Relaxed structures: P63/m Si3N4(0001) on F-43m AlP(111)A

1 cell of Si3N4(0001) on 4 of AlP(111)A, with [2-1-10] along [10-1]; the film is strained by +1.7% and +1.7% in the plane and −0.5% along its normal. The learned potential PET-MAD placed the film on the substrate, for up to three pairs of terminations. DFT then relaxed up to 6 Å on each side of the interface, with the rest of the substrate held and the rest of the film rigid, and the same atoms of each slab alone.

The interface (28 Al, 52 N, 28 P and 39 Si atoms), relaxed in r2SCAN+rVV10:
147
Lattice="7.7267 0 0 3.8633 6.6915 0 0 0 53.76" pbc="T T F"
Al 1.93 1.121 7.128
P 9.656 5.577 7.855
P 3.769 2.177 8.027
P 7.816 2.178 8.022
P 5.793 5.691 8.023
Al 5.791 3.353 8.546
Al 9.656 3.514 8.902
Al 7.87 6.609 8.903
Al 11.445 6.61 8.9
P 5.795 3.346 11.015
P 9.659 3.352 11.241
P 7.733 6.689 11.242
P 11.585 6.688 11.24
Al 1.932 1.115 11.964
Al 5.795 1.115 11.964
Al 3.863 4.461 11.964
Al 7.727 4.461 11.964
P 1.932 1.115 14.33
P 5.795 1.115 14.33
P 3.863 4.461 14.33
P 7.727 4.461 14.33
Al 3.863 2.231 15.119
Al 7.727 2.231 15.119
Al 5.795 5.576 15.119
Al 9.658 5.576 15.119
P 3.863 2.231 17.485
P 7.727 2.231 17.485
P 5.795 5.576 17.485
P 9.658 5.576 17.485
Al 0 0 18.273
Al 3.863 0 18.273
Al 1.932 3.346 18.273
Al 5.795 3.346 18.273
P 0 0 20.639
P 3.863 0 20.639
P 1.932 3.346 20.639
P 5.795 3.346 20.639
Al 1.932 1.115 21.428
Al 5.795 1.115 21.428
Al 3.863 4.461 21.428
Al 7.727 4.461 21.428
P 5.756 1.02 23.774
P 1.875 1.195 23.774
P 3.965 4.469 23.774
P 7.728 4.459 23.864
Al 3.866 2.228 24.512
Al 7.605 2.188 24.605
Al 9.757 5.486 24.606
Al 5.824 5.701 24.606
P 3.871 2.224 26.81
P 7.277 2.202 26.961
P 9.912 5.183 26.961
P 6.014 5.974 26.962
Al 4.314 0 27.487
Al 1.724 2.951 27.487
Al 5.575 3.718 27.488
Si 7.636 1.7 29.19
N 1.423 2.459 29.227
N 5.3 4.225 29.228
Si 10.168 5.746 29.189
Si 5.399 5.916 29.19
N 3.871 6.684 29.245
N 8.754 6.678 29.227
Si 4.043 0.494 30.603
N 3.871 2.223 30.573
N 6.702 2.214 30.578
Si 2.287 2.939 30.602
Si 5.284 3.237 30.603
N 10.191 4.679 30.577
N 6.311 6.468 30.578
Si 7.547 1.734 32.042
N 9.141 2.467 32.048
N 5.311 4.229 32.049
Si 10.185 5.652 32.04
Si 5.473 5.976 32.041
N 8.752 6.665 32.048
N 3.872 6.685 32.057
Si 4.069 0.483 33.489
N 3.872 2.223 33.488
N 6.702 2.238 33.484
Si 2.266 2.922 33.489
Si 5.28 3.264 33.491
N 10.171 4.667 33.481
N 6.332 6.456 33.483
Si 7.535 1.734 34.932
N 9.132 2.454 34.93
N 5.307 4.242 34.932
Si 10.193 5.64 34.929
Si 5.479 5.987 34.931
N 3.872 6.685 34.931
N 8.768 6.663 34.93
Si 4.073 0.483 36.374
N 3.872 2.224 36.375
N 6.703 2.244 36.376
Si 2.264 2.919 36.374
Si 5.28 3.267 36.376
N 10.166 4.664 36.373
N 6.338 6.453 36.375
Si 7.535 1.734 37.82
N 9.132 2.454 37.818
N 5.307 4.242 37.82
Si 10.193 5.64 37.817
Si 5.479 5.987 37.819
N 3.872 6.685 37.819
N 8.768 6.663 37.818
Si 4.073 0.483 39.262
N 3.872 2.224 39.263
N 6.703 2.244 39.264
Si 2.264 2.919 39.262
Si 5.28 3.267 39.264
N 10.166 4.664 39.262
N 6.338 6.453 39.263
Si 7.535 1.734 40.709
N 9.132 2.454 40.706
N 5.307 4.242 40.709
Si 10.193 5.64 40.705
Si 5.479 5.987 40.707
N 3.872 6.685 40.707
N 8.768 6.663 40.706
N 6.699 2.23 42.142
N 10.18 4.666 42.139
N 6.327 6.465 42.14
Si 4.069 0.486 42.153
N 3.873 2.222 42.15
Si 2.27 2.919 42.152
Si 5.277 3.262 42.154
Si 7.56 1.754 43.558
N 9.144 2.495 43.602
N 5.336 4.213 43.603
Si 10.161 5.651 43.555
Si 5.483 5.955 43.556
N 8.725 6.65 43.602
N 3.871 6.685 43.625
N 6.683 2.159 45.026
N 10.245 4.688 45.023
N 6.272 6.511 45.024
Si 4.053 0.492 45.119
N 3.873 2.223 45.074
Si 2.283 2.928 45.12
Si 5.28 3.248 45.122
Si 7.788 1.68 46.228
Si 5.31 5.791 46.231
Si 10.104 5.886 46.226
N 4.888 0.003 46.492
N 1.441 2.443 46.489
N 5.284 4.214 46.496
N 3.87 6.68 46.678

The strained slab of P63/m Si3N4(0001) alone (52 N and 39 Si atoms), relaxed in r2SCAN+rVV10:
91
Lattice="7.7267 0 0 3.8633 6.6915 0 0 0 30.72" pbc="T T F"
N 3.873 6.682 6.473
N 4.902 0.001 6.681
N 1.435 2.441 6.681
N 5.282 4.223 6.681
Si 7.774 1.68 6.923
Si 5.318 5.805 6.922
Si 10.117 5.87 6.922
Si 4.059 0.487 8.053
N 3.873 2.221 8.091
N 6.691 2.171 8.145
Si 2.278 2.927 8.053
Si 5.282 3.25 8.053
N 10.235 4.687 8.143
N 6.284 6.498 8.144
N 3.873 6.682 9.55
Si 7.561 1.749 9.612
N 9.145 2.49 9.57
N 5.333 4.213 9.571
Si 10.165 5.652 9.611
Si 5.483 5.955 9.611
N 8.731 6.652 9.571
Si 4.072 0.484 11.018
N 3.874 2.221 11.027
N 6.701 2.229 11.035
Si 2.27 2.918 11.018
Si 5.279 3.262 11.019
N 10.18 4.665 11.033
N 6.33 6.46 11.034
Si 7.536 1.733 12.473
N 9.134 2.453 12.47
N 5.309 4.24 12.473
Si 10.194 5.638 12.47
Si 5.481 5.985 12.471
N 3.874 6.683 12.471
N 8.77 6.662 12.471
Si 4.074 0.481 13.915
N 3.874 2.222 13.915
N 6.705 2.242 13.917
Si 2.266 2.917 13.915
Si 5.281 3.265 13.917
N 10.168 4.662 13.914
N 6.339 6.451 13.915
Si 7.536 1.733 15.361
N 9.134 2.453 15.359
N 5.309 4.24 15.361
Si 10.194 5.638 15.358
Si 5.481 5.985 15.359
N 3.874 6.683 15.359
N 8.77 6.662 15.359
Si 4.074 0.481 16.803
N 3.874 2.222 16.803
N 6.705 2.242 16.805
Si 2.266 2.917 16.803
Si 5.281 3.265 16.805
N 10.168 4.662 16.802
N 6.339 6.451 16.803
Si 7.536 1.733 18.249
N 9.134 2.453 18.247
N 5.309 4.24 18.249
Si 10.194 5.638 18.246
Si 5.481 5.985 18.247
N 3.874 6.683 18.247
N 8.77 6.662 18.247
Si 4.071 0.484 19.693
N 3.875 2.22 19.691
N 6.701 2.228 19.683
Si 2.272 2.917 19.693
Si 5.279 3.26 19.695
N 10.181 4.665 19.679
N 6.329 6.463 19.681
Si 7.562 1.752 21.098
N 9.146 2.493 21.142
N 5.338 4.211 21.144
Si 10.162 5.649 21.096
Si 5.485 5.953 21.096
N 8.727 6.648 21.142
N 3.873 6.683 21.166
N 3.875 2.221 22.615
N 6.685 2.157 22.566
N 10.246 4.686 22.564
N 6.273 6.509 22.565
Si 4.055 0.49 22.66
Si 2.284 2.926 22.66
Si 5.282 3.246 22.662
Si 7.79 1.678 23.769
Si 5.312 5.789 23.772
Si 10.106 5.884 23.766
N 4.889 0.001 24.033
N 1.443 2.441 24.03
N 5.286 4.212 24.036
N 3.871 6.678 24.219

The interface (28 Al, 52 N, 28 P and 39 Si atoms), relaxed in r2SCAN+rVV10:
147
Lattice="7.7267 0 0 3.8633 6.6915 0 0 0 53.76" pbc="T T F"
P 3.901 2.259 7.055
P 7.685 2.257 7.054
P 5.793 5.533 7.053
Al 0.399 0.234 8.047
Al 3.464 0.234 8.047
Al 1.93 2.893 8.047
Al 5.794 3.351 8.014
P 5.795 3.35 10.392
P 9.658 3.374 10.365
P 7.748 6.683 10.367
P 11.57 6.683 10.364
Al 1.931 1.119 11.16
Al 5.796 1.139 11.153
Al 3.88 4.456 11.153
Al 7.71 4.455 11.153
P 1.932 1.115 13.526
P 5.795 1.115 13.526
P 3.863 4.461 13.526
P 7.727 4.461 13.526
Al 3.863 2.231 14.315
Al 7.727 2.231 14.315
Al 5.795 5.576 14.315
Al 9.658 5.576 14.315
P 3.863 2.231 16.681
P 7.727 2.231 16.681
P 5.795 5.576 16.681
P 9.658 5.576 16.681
Al 0 0 17.469
Al 3.863 0 17.469
Al 1.932 3.346 17.469
Al 5.795 3.346 17.469
P 0 0 19.835
P 3.863 0 19.835
P 1.932 3.346 19.835
P 5.795 3.346 19.835
Al 1.932 1.115 20.624
Al 5.795 1.115 20.624
Al 3.863 4.461 20.624
Al 7.727 4.461 20.624
P 7.743 4.47 22.916
P 5.778 1.019 23.023
P 1.892 1.121 22.993
P 3.865 4.493 23.056
Al 3.864 2.22 23.552
Al 7.659 2.279 23.713
Al 5.876 5.573 23.767
Al 9.592 5.479 23.963
P 7.795 2.361 25.96
P 5.912 5.657 26.07
P 9.645 5.339 26.322
Al 7.644 0.044 26.409
Al 5.957 3.462 26.891
P 4.027 2.098 26.97
Al 7.833 6.468 27.383
Al 1.945 3.226 27.705
P 0.94 0.671 28.292
N 5.946 3.796 28.905
Si 4.441 2.778 29.184
N 7.453 6.098 29.201
Si 7.713 3.127 29.258
N 3.04 3.71 29.253
Si 5.789 5.624 29.308
N 7.512 1.367 29.4
N 4.582 1.744 30.603
N 9.865 5.995 30.643
Si 8.266 6.67 30.612
Si 10.025 4.256 30.686
Si 7.392 0.318 30.754
N 8.407 3.607 30.783
N 4.944 5.944 30.786
Si 4.571 2.695 32.102
N 3.15 3.717 32.128
N 5.989 3.727 32.098
N 7.41 6.226 32.108
N 7.423 1.292 32.189
Si 7.594 3.035 32.174
Si 5.825 5.47 32.177
Si 7.413 0.304 33.608
N 4.573 1.722 33.562
N 8.461 3.511 33.604
Si 10.067 4.216 33.586
N 4.977 5.973 33.607
N 9.869 5.957 33.578
Si 8.262 6.666 33.568
N 7.446 1.286 35.035
Si 4.605 2.684 35.031
Si 7.618 3.031 35.033
N 3.18 3.708 35.032
N 6.011 3.729 35.032
Si 5.81 5.47 35.034
N 7.408 6.19 35.032
Si 7.418 0.311 36.478
N 4.579 1.708 36.475
N 8.476 3.497 36.477
Si 10.075 4.219 36.476
N 4.979 5.98 36.478
N 9.874 5.959 36.477
Si 8.266 6.654 36.476
N 7.446 1.286 37.922
Si 4.605 2.684 37.919
Si 7.618 3.031 37.921
N 3.18 3.708 37.92
N 6.011 3.729 37.92
Si 5.81 5.47 37.922
N 7.408 6.19 37.92
Si 7.418 0.311 39.367
N 4.579 1.708 39.364
N 8.476 3.497 39.365
Si 10.075 4.219 39.364
N 4.979 5.98 39.366
N 9.874 5.959 39.365
Si 8.266 6.654 39.364
N 7.446 1.286 40.811
Si 4.605 2.684 40.807
Si 7.618 3.031 40.809
N 3.18 3.708 40.808
N 6.011 3.729 40.809
Si 5.81 5.47 40.81
N 7.408 6.19 40.808
N 4.592 1.71 42.241
N 8.466 3.509 42.242
N 4.974 5.966 42.244
Si 7.416 0.306 42.257
Si 10.071 4.222 42.255
N 9.875 5.958 42.252
Si 8.272 6.655 42.254
N 7.475 1.257 43.705
Si 4.573 2.695 43.657
Si 7.622 2.999 43.658
N 3.137 3.694 43.704
N 6.01 3.728 43.727
Si 5.836 5.489 43.66
N 7.419 6.231 43.703
N 4.657 1.732 45.125
N 8.41 3.555 45.126
N 4.959 5.894 45.128
Si 7.419 0.292 45.224
Si 10.055 4.227 45.221
N 9.876 5.958 45.176
Si 8.285 6.663 45.222
Si 7.449 2.835 46.333
Si 4.517 2.93 46.328
Si 6.064 5.415 46.331
N 7.423 1.258 46.598
N 3.163 3.738 46.594
N 7.443 6.179 46.591
N 6.008 3.724 46.78
